Relaxed crystal structures

ZrAs2O7 (P21), relaxed in r2SCAN:
{"group": "P2_1", "cell": {"a": 5.243, "b": 8.548, "c": 7.653, "beta": 105.98}, "sites": [["Zr", "2a", 0.2095, 0.25, 0.2304], ["As", "2a", 0.7619, 0.4907, 0.3862], ["As", "2a", 0.4001, 0.5673, 0.0051], ["O", "2a", 0.5685, 0.3381, 0.3966], ["O", "2a", 0.0324, 0.439, 0.3273], ["O", "2a", 0.1599, 0.0976, 0.4253], ["O", "2a", 0.2863, 0.3881, 0.025], ["O", "2a", 0.3985, 0.0704, 0.1291], ["O", "2a", 0.8416, 0.1985, 0.056], ["O", "2a", 0.583, 0.6245, 0.2242]]}

ZrAs2O7 (P21/c), relaxed in r2SCAN:
{"group": "P2_1/c", "cell": {"a": 5.48, "b": 13.284, "c": 10.299, "beta": 121.66}, "sites": [["Zr", "4e", 0.1296, 0.1535, 0.3451], ["As", "4e", 0.2867, 0.6853, 0.566], ["As", "4e", 0.3924, 0.021, 0.6887], ["O", "4e", 0.0314, 0.6753, 0.3836], ["O", "4e", 0.1371, 0.5271, 0.2113], ["O", "4e", 0.1796, 0.7466, 0.1625], ["O", "4e", 0.2794, 0.1215, 0.5751], ["O", "4e", 0.3316, 0.5611, 0.6315], ["O", "4e", 0.3997, 0.2221, 0.9067], ["O", "4e", 0.4579, 0.0661, 0.3634]]}

Zr2O(AsO4)2 (Cmce), relaxed in r2SCAN:
{"group": "Cmce", "cell": {"a": 6.773, "b": 8.989, "c": 12.304}, "sites": [["Zr", "8f", 0, 0.2018, 0.0572], ["As", "8f", 0, 0.399, 0.8502], ["O", "16g", 0.1808, 0.3029, 0.9173], ["O", "8f", 0, 0.4223, 0.1195], ["O", "8f", 0, 0.1252, 0.2171], ["O", "4a", 0, 0, 0]]}

Zr2O(AsO4)2 (Cmce), relaxed in r2SCAN0:
{"group": "Cmce", "cell": {"a": 6.734, "b": 8.935, "c": 12.23}, "sites": [["Zr", "8f", 0, 0.2016, 0.0578], ["As", "8f", 0, 0.3989, 0.8507], ["O", "16g", 0.1806, 0.3045, 0.9174], ["O", "8f", 0, 0.4227, 0.1196], ["O", "8f", 0, 0.127, 0.2182], ["O", "4a", 0, 0, 0]]}

Zr2O(AsO4)2 (C2/m), relaxed in r2SCAN:
{"group": "C2/m", "cell": {"a": 8.914, "b": 6.773, "c": 6.493, "beta": 108.52}, "sites": [["Zr", "4i", 0.2294, 0, 0.1142], ["As", "4i", 0.3262, 0, 0.6949], ["O", "8j", 0.2682, 0.1805, 0.838], ["O", "4i", 0.4803, 0, 0.2561], ["O", "4i", 0.2182, 0, 0.4345], ["O", "2a", 0, 0, 0]]}

Zr2O(AsO4)2 (Cmcm), relaxed in r2SCAN:
{"group": "Cmcm", "cell": {"a": 9.231, "b": 10.359, "c": 7.74}, "sites": [["Zr", "8e", 0.1982, 0, 0], ["As", "8f", 0, 0.2961, 0.0384], ["O", "16h", 0.3511, 0.1429, 0.0497], ["O", "8f", 0, 0.1341, 0.0378], ["O", "8g", 0.1736, 0.9637, 0.25], ["O", "4c", 0, 0.3536, 0.25]]}
